Relaxed structures: amorphous Ga39Zn39In22 oxide

A learned potential made each cell by melting and quenching, and DFT then relaxed it at 0 K.

A cell of the glass, with its volume free (Ga17In9O56Zn17), relaxed in r2SCAN+rVV10:
99
Lattice="10.7197 0 0 0 10.7197 0 0 0 10.7197" pbc="T T T"
Zn 3.507 0.787 0.147
O 0.002 2.326 0.202
Zn 3.376 6.461 0.174
O 8.474 3.95 0.287
Ga 7.839 7.811 0.395
Zn 0.221 7.315 0.465
O 6.66 9.222 0.549
O 5.121 5.066 0.853
O 0.01 5.455 1.18
O 3.993 8.301 1.353
Zn 2.193 9.293 1.389
Ga 3.735 3.785 1.494
Zn 6.254 0.06 1.727
O 7.573 1.433 1.691
Ga 0.783 1.667 1.77
O 2.715 5.462 1.821
O 4.298 0.135 2.001
Zn 8.997 5.333 2.113
O 7.906 7.089 2.085
O 2.21 2.747 2.16
Zn 6.325 5.839 2.197
O 1.055 7.841 2.226
O 1.476 0.085 2.527
Ga 0.99 5.998 2.802
O 4.782 3.034 2.886
O 10.191 2.043 3.029
Ga 4.608 9.015 3.013
O 9.175 9.877 2.996
Ga 8.743 0.907 3.089
Zn 6.687 2.922 3.066
O 7.552 4.596 3.105
Zn 3.662 6.259 3.298
Zn 0.283 9.364 3.32
In 3.357 1.503 3.398
O 5.338 6.981 3.481
Zn 7.875 8.537 3.456
O 6.236 9.764 3.544
O 10.16 5.654 3.719
O 7.606 1.645 4.354
O 2.124 5.992 4.406
O 3.481 8.763 4.483
Zn 0.33 2.452 4.715
Zn 6.102 0.678 5.029
O 2.248 2.839 4.993
In 8.626 5.291 5.038
O 4.125 0.691 5.132
O 7.705 7.555 5.134
O 0.423 8.727 5.118
Ga 6.025 6.721 5.21
O 6.574 4.995 5.525
Zn 1.973 7.72 5.485
Ga 2.393 4.564 5.626
O 9.665 3.451 5.658
O 0.629 0.93 5.965
Ga 4.341 9.476 6.038
O 4.081 4.963 6.197
Ga 10.622 9.997 6.303
O 8.833 10.498 6.285
In 8.585 1.831 6.443
O 5.154 7.744 6.466
Zn 7.515 9.03 6.506
In 2.599 1.348 6.618
O 6.573 2.288 6.701
Ga 5.599 3.892 6.736
O 5.963 10.29 6.679
O 1.179 4.735 6.981
O 9.027 5.639 7.066
O 3.063 10.068 7.232
O 2.344 7.222 7.352
Ga 10.135 4.197 7.456
O 4.215 2.572 7.631
In 4.34 6.382 7.847
O 0.249 9.414 8.05
In 5.667 1.081 8.245
O 9.45 2.634 8.248
O 5.942 5.032 8.208
Zn 7.961 6.509 8.305
O 7.989 8.455 8.266
O 1.792 2.055 8.461
Ga 1.484 5.916 8.501
In 2.229 8.957 8.788
Ga 3.111 3.21 9.022
Ga 9.398 9.313 9.042
Zn 0.165 1.358 9.051
O 10.682 5.02 9.148
O 3.062 5.058 9.173
O 4.237 7.689 9.48
O 9.329 0.327 9.584
O 6.551 2.349 9.67
O 4.816 10.613 9.709
O 1.64 7.212 9.934
In 6.524 4.423 10.12
O 7.305 6.397 10.093
O 2.079 10.238 10.446
In 8.375 1.876 10.487
Ga 5.024 8.962 10.499
O 9.512 8.373 10.632
O 3.737 2.695 10.667
Ga 10.301 4.142 10.674

A cell of the glass, with its volume free (Ga16In10O55Zn16), relaxed in r2SCAN+rVV10:
97
Lattice="10.7052 0 0 0 10.7052 0 0 0 10.7052" pbc="T T T"
Ga 7.336 8.523 0.044
Ga 3.252 3.354 0.091
O 9.02 2.396 0.198
Zn 2.771 0.387 0.268
O 1.909 6.528 0.264
Ga 1.634 8.325 0.287
In 7.554 1 0.442
O 4.379 4.826 0.424
O 0.627 0.609 0.772
O 1.58 3.795 0.933
In 8.357 5.859 0.892
Zn 5.828 3.585 1.093
O 8.051 9.862 1.096
In 10.631 2.594 1.377
Zn 3.181 5.991 1.58
O 7.02 7.397 1.582
O 4.112 2.735 1.896
O 1.789 8.649 2.114
O 3.074 0.181 2.185
O 6.953 4.668 2.31
O 6.777 1.796 2.41
O 9.727 6.21 2.399
O 5.369 9.785 2.455
O 4.17 7.193 2.632
Zn 1.172 0.121 2.706
Ga 3.654 9.029 2.66
Zn 2.57 3.325 2.788
Zn 7.125 9.256 2.768
In 4.864 1.043 2.946
O 9.356 2.852 3.125
O 1.133 2.172 3.242
Ga 7.568 3.209 3.305
In 5.931 6.338 3.319
O 2.215 5.13 3.396
Zn 0.334 5.446 3.606
Ga 9.205 7.286 3.79
O 8.441 8.907 4.048
Zn 1.255 8.433 4.126
O 0.394 10.202 4.346
Ga 10.572 2.63 4.523
O 3.054 9.235 4.514
O 4.797 4.898 4.613
O 7.791 6.296 4.589
O 0.109 7.078 4.701
O 5.739 7.96 4.926
O 5.205 0.959 5.015
Ga 3.049 5.293 5.039
O 7.229 3.358 5.149
O 10.326 4.37 5.207
Zn 9.339 9.699 5.552
Zn 6.919 1.509 5.747
Ga 4.118 8.311 5.679
Zn 8.408 4.808 5.797
O 0.072 1.704 6.029
Ga 7.117 7.415 6.012
O 3.118 6.84 6.076
Zn 5.673 4.418 6.253
In 1.245 10.667 6.257
O 8.295 0.412 6.389
O 2.103 4.46 6.481
Ga 4.454 0.492 6.648
O 2.805 1.234 6.723
O 0.049 9.124 6.834
Ga 0.213 4.889 7.013
O 6.534 5.984 7.032
O 8.089 8.474 7.121
O 4.245 9.391 7.227
O 9.266 5.825 7.255
O 5.923 0.966 7.658
In 9.469 1.622 7.685
O 7.873 2.997 8.001
O 5.005 3.89 8.014
In 2.886 5.911 7.951
Zn 7.34 10.098 7.997
In 1.911 2.481 8.173
O 10.675 3.445 8.198
In 10.009 7.796 8.22
O 0.842 6.241 8.371
O 0.611 0.764 8.487
Zn 7.726 6.042 8.526
Ga 6.148 2.559 8.614
O 4.375 6.934 8.909
Ga 4.447 8.768 9.059
O 2.417 4.298 9.249
O 8.722 0.199 9.274
Zn 8.872 3.748 9.497
Zn 5.327 5.339 9.47
O 6.161 9.285 9.521
O 3.142 1.817 9.808
O 8.469 7.377 9.801
Ga 10.484 10.625 9.94
O 0.194 8.823 9.956
O 7.151 4.936 10.066
Ga 0.965 5.178 10.151
O 3.103 9.286 10.234
O 6.049 2.195 10.403
O 9.946 4.903 10.6

A cell of the glass, with its volume free (Ga17In9O56Zn17), relaxed in r2SCAN+rVV10:
99
Lattice="10.7733 0 0 0 10.7733 0 0 0 10.7733" pbc="T T T"
O 10.466 3.928 0.121
O 5.329 10.059 0.371
Ga 6.915 0.307 0.591
O 3.809 3.902 0.665
Ga 4.833 5.472 1.003
O 9.113 7.719 1.047
O 5.635 1.705 1.15
Zn 0.682 0.849 1.261
O 2.589 1.212 1.321
Ga 4.047 0.09 1.546
O 6.069 7.021 1.605
Ga 9.067 9.366 1.921
Zn 2.563 3.059 2.008
Ga 10.482 3.874 1.954
O 7.517 10.308 2.193
O 1.357 4.63 2.339
O 3.341 9.229 2.264
In 7.928 6.557 2.413
O 9.022 4.792 2.54
O 10.627 10.223 2.471
O 0.069 2.203 2.571
O 3.888 5.985 2.67
Zn 4.593 7.848 2.736
Zn 5.231 2.547 2.812
Zn 1.574 9.369 2.991
O 4.822 0.566 3.252
Ga 2.099 6.006 3.259
O 6.114 4.167 3.357
Zn 6.738 0.567 3.552
O 1.03 7.489 3.554
O 8.615 8.309 3.593
Zn 9.837 1.011 3.678
O 3.502 3.036 3.783
O 8.051 1.864 3.852
In 8.045 3.877 4.21
Zn 4.534 4.794 4.272
O 2.146 0.162 4.396
O 5.127 8.225 4.603
O 8.043 5.971 4.669
In 10.051 7.301 4.777
Zn 7.123 8.849 4.776
Ga 2.645 1.906 4.973
O 2.793 5.585 5.001
In 4.377 10.28 4.966
O 6.524 10.593 5.377
O 9.662 0.564 5.577
O 1.324 2.853 5.881
O 9.257 3.306 5.856
Zn 7.822 1.344 6.017
Zn 1.498 10.036 5.968
O 5.385 5.638 6.082
In 3.898 7.183 6.109
O 0.007 8.748 6.126
O 3.84 1.213 6.248
Ga 7.149 6.335 6.241
O 10.47 5.99 6.327
O 3.222 9.2 6.391
Ga 10.53 2.002 6.54
O 7.621 8.064 6.503
In 1.556 4.827 6.598
O 6.393 2.528 6.674
Ga 9.877 10.071 7.123
O 2.235 6.724 7.319
O 0.69 0.411 7.355
Zn 9.381 4.499 7.392
Ga 5.218 1.352 7.48
In 5.616 4.223 7.712
O 7.513 5.18 7.694
O 8.294 0.023 7.825
Zn 6.995 9.295 7.866
In 0.274 7.332 7.959
O 5.407 10.4 8.055
Ga 3.808 9.466 8.174
O 9.696 2.302 8.259
O 0.396 4.481 8.335
O 4.499 7.716 8.335
O 3.665 4.789 8.492
O 10.137 9.028 8.716
O 5.014 2.539 8.967
Ga 3.083 6.551 9.096
Zn 1.537 0.406 9.169
O 2.038 2.361 9.268
Ga 9.022 0.812 9.446
O 9.401 6.512 9.365
O 7.158 7.962 9.41
Ga 0.265 2.895 9.451
O 2.711 9.804 9.507
Zn 7.58 5.926 9.563
Ga 3.472 3.335 9.708
O 1.386 6.914 9.76
Ga 8.956 8.317 10.005
Zn 0.156 5.619 10.242
O 10.741 1.058 10.253
O 7.647 1.667 10.293
O 6.281 4.89 10.526
In 5.407 8.153 10.475
Zn 6.311 2.978 10.616
O 3.971 6.742 10.743
O 8.576 10.076 10.677

A cell of the glass, with its volume free (Ga17In9O56Zn17), relaxed in r2SCAN+rVV10:
99
Lattice="10.784 0 0 0 10.784 0 0 0 10.784" pbc="T T T"
O 9.847 2.953 0.028
O 7.853 8.19 0.006
Ga 10.59 4.644 0.249
O 5.377 5.66 0.248
O 10.144 10.372 0.309
Ga 6.328 9.143 0.533
Zn 1.037 9.385 0.724
O 8.983 5.401 0.808
Zn 9.219 7.315 0.923
O 0.415 7.476 0.854
O 2.853 10.338 0.864
Ga 3.04 1.436 1.031
O 6.75 2.894 0.987
O 2.94 6.81 1.296
O 1.277 1.542 1.598
O 0.935 4.655 1.74
Ga 4.661 6.361 1.782
O 5.64 10.321 1.862
Zn 9.347 10.217 2.041
In 7.953 4.209 2.126
Ga 1.352 6.421 2.084
O 5.688 7.852 2.216
In 6.075 1.458 2.415
O 3.971 2.011 2.563
O 8.966 8.244 2.729
O 0.472 9.657 2.764
In 0.77 2.92 2.978
O 8.127 0.415 3.121
O 4.897 5.152 3.134
Zn 2.057 10.72 3.109
O 9.571 3.244 3.176
Zn 7.285 7.445 3.283
Ga 5.079 9.404 3.381
Zn 3.751 3.675 3.604
O 7.002 2.915 3.698
O 7.889 5.671 3.76
O 0.804 6.802 3.845
Ga 10.498 8.334 3.768
Ga 8.59 2.001 4.03
O 3.37 9.625 3.973
O 1.052 1.155 4.366
O 1.926 3.891 4.398
O 5.643 0.453 4.451
Zn 6.146 4.56 4.565
O 6.406 8.623 4.626
Ga 1.282 5.5 5.154
In 7.495 10.398 5.197
O 9.895 9.202 5.334
O 4.666 3.492 5.354
Ga 8.732 5.483 5.444
O 9.028 1.053 5.535
Ga 0.219 0.007 5.606
Ga 4.933 1.704 5.639
O 10.437 4.88 5.813
Zn 1.678 2.453 5.924
Zn 3.298 10.156 5.861
O 2.785 6.063 6.065
O 7.334 4.521 6.165
O 3.274 1.29 6.413
O 8.432 7.035 6.511
O 1.482 9.616 6.512
In 6.101 8.026 6.683
O 6.264 1.66 6.907
O 4.188 8.781 6.886
O 0.432 1.261 6.99
Ga 9.821 8.17 7.011
O 7.19 9.724 7.15
Zn 9.426 1.618 7.345
Zn 6.132 3.544 7.336
O 0.429 6.936 7.329
In 2.405 7.822 7.363
O 1.665 3.869 7.451
Ga 3.227 4.937 7.523
Ga 0.197 5.078 7.895
O 6.05 6.45 7.938
Zn 7.72 5.582 8.059
O 4.365 3.678 8.226
O 9.885 9.471 8.276
O 9.298 4.486 8.387
Zn 0.858 10.321 8.389
In 6.431 0.379 8.518
In 3.067 1.961 8.55
O 3.232 6.356 8.741
O 8.37 1.502 8.806
O 4.353 0.332 8.999
O 6.894 3.943 9.16
O 2.048 8.809 9.395
O 1.533 0.951 9.484
Zn 5.036 6.801 9.508
Ga 8.503 3.162 9.554
O 0.769 5.378 9.687
Zn 8.746 9.723 9.818
Ga 3.57 9.764 9.986
Zn 1.952 6.867 10.204
O 4.913 8.553 10.266
O 7.062 10.608 10.361
In 5.296 3.714 10.462
O 3.568 2.631 10.559
Zn 0.125 1.352 10.73

A cell of the glass, with its volume free (Ga17In9O56Zn17), relaxed in r2SCAN+rVV10:
99
Lattice="10.6434 0 0 0 10.6434 0 0 0 10.6434" pbc="T T T"
In 6.11 2.44 -0.001
O 9.002 7.174 0.029
Ga 9.576 3.481 0.087
O 7.731 3.894 0.095
In 9.85 0.562 0.158
O 7.474 0.761 0.214
In 2.196 4.414 0.359
O 6.16 8.956 0.603
Ga 2.618 1.328 0.679
Ga 10.469 6.381 0.849
In 2.042 8.785 0.753
O 4.539 1.406 0.902
Ga 4.826 6.168 0.88
O 4.243 4.446 1.059
O 10.148 2.384 1.494
O 3.637 7.425 1.592
Ga 7.171 9.977 1.723
Ga 7.573 4.694 1.767
O 1.22 5.51 1.773
O 6.379 6.047 1.925
O 2.884 10.376 1.923
O 2.275 2.668 2.016
O 9.085 10.514 2.015
O 0.433 8.049 2.086
O 9.22 5.443 2.217
O 7.296 3.09 2.644
Ga 4.383 0.752 2.718
O 7.908 8.422 2.679
Zn 8.854 1.837 2.87
Zn 3.693 3.942 2.883
Ga 9.642 8.888 2.861
O 6.031 10.638 3.055
Ga 0.886 2.463 3.201
Zn 1.457 6.637 3.309
Ga 3.981 7.21 3.424
Zn 7.154 6.945 3.58
O 4.766 2.515 3.689
Zn 1.896 10.14 3.702
O 0.4 0.729 3.778
O 3.256 5.55 3.874
Ga 9.714 5.132 4.002
O 10.079 3.324 4.142
O 2.525 8.255 4.131
Ga 6.551 2.57 4.259
O 5.502 7.598 4.254
O 3.459 0.398 4.378
O 7.959 1.31 4.618
Zn 5.778 9.484 4.589
O 2.034 2.957 4.692
O 10.121 8.914 4.665
O 8.218 5.877 4.845
O 0.439 6.049 4.837
In 9.606 0.129 5.271
Ga 3.635 2.051 5.264
O 6.655 3.622 5.736
Zn 2.563 4.962 5.696
O 7.387 9.392 5.831
Zn 0.448 2.951 5.89
Zn 0.021 7.603 5.982
Ga 2.937 8.315 5.962
O 5.234 1.295 6.144
O 4.567 9.073 6.24
Zn 6.995 0.535 6.304
Ga 7.552 5.071 6.372
O 3.87 3.565 6.456
O 10.213 1.413 6.75
O 2.938 6.631 6.703
O 1.432 8.947 6.871
Zn 5.715 2.857 7.243
O 1.179 4.154 7.19
In 6.341 8.19 7.236
O 6.331 6.097 7.301
Zn 4.282 0.041 7.37
O 8.844 4.15 7.401
O 2.679 1.075 7.559
Ga 8.974 2.327 7.825
O 10.387 6.953 7.793
O 7.396 1.426 7.964
In 2.804 3.183 8.193
Zn 10.409 5.032 8.189
In 1.361 10.396 8.447
In 2.041 7.043 8.526
O 5.579 9.86 8.501
Zn 5.014 5.343 8.626
O 7.815 8.467 8.734
O 5.188 3.369 8.993
Ga 9.64 8.053 9.139
O 10.031 9.892 9.072
O 3.005 5.269 9.186
Zn 7.323 10.378 9.18
O 9.809 2.188 9.443
O 2.944 8.882 9.387
O 5.394 6.792 9.885
O 2.183 2.598 10.023
Zn 4.759 8.907 9.988
O 10.64 4.855 10.168
O 0.851 7.49 10.187
Zn 7.167 7.479 10.504
O 1.3 0.124 10.623
